Relaxed structures from a DFT study of a free-standing (001) film of 2 cation layers cut from tetragonal (P42/nmc) Hf0.5Zr0.5O2; indexed on a 3.6 × 3.6 × 5.2 Å cell, Hf and Zr in alternate planes, with 2 × (O replaced by 2 F) on each face per 26 Å² cell

They can include metastable forms, forms that only their symmetry keeps from distorting, and reference structures, such as a clean host or a free molecule. Many lattices were held, and may come from another functional. Learned potentials proposed many of the starting structures, and made any amorphous part.

A film (8 F, 2 Hf, 4 O and 2 Zr atoms), relaxed in r2SCAN+rVV10:
16
Lattice="5.0628 0 0 0 5.0632 0 0 0 18.7" pbc="T T F"
F 4.091 0.904 7.01
F 1.535 1.645 6.996
F 3.531 3.411 7.003
F 0.976 4.153 7.004
Hf 0.005 2.529 8.059
Zr 2.531 5.061 8.055
O 1.261 0.994 9.339
O 3.801 4.073 9.346
O 3.811 1.542 9.364
O 1.257 3.525 9.358
Hf 5.061 0.007 10.641
Zr 2.535 2.538 10.647
F 3.529 0.891 11.704
F 0.972 1.632 11.69
F 4.092 3.447 11.697
F 1.537 4.188 11.698

A film (8 F, 2 Hf, 4 O and 2 Zr atoms), relaxed in r2SCAN+rVV10:
16
Lattice="5.0628 0 0 0 5.0632 0 0 0 19" pbc="T T F"
F 3.442 3.465 6.984
F 0.894 4.119 6.991
F 3.932 1.04 7.262
F 1.378 1.51 7.268
Hf 4.941 2.66 8.144
Zr 2.418 4.943 8.154
O 1.58 3.273 9.214
O 4.12 4.286 9.228
O 1.58 0.742 9.786
O 4.12 1.754 9.772
Zr 2.418 2.412 10.845
Hf 4.941 0.129 10.856
F 3.932 3.571 11.738
F 1.378 4.042 11.731
F 3.442 0.934 12.016
F 0.894 1.588 12.009
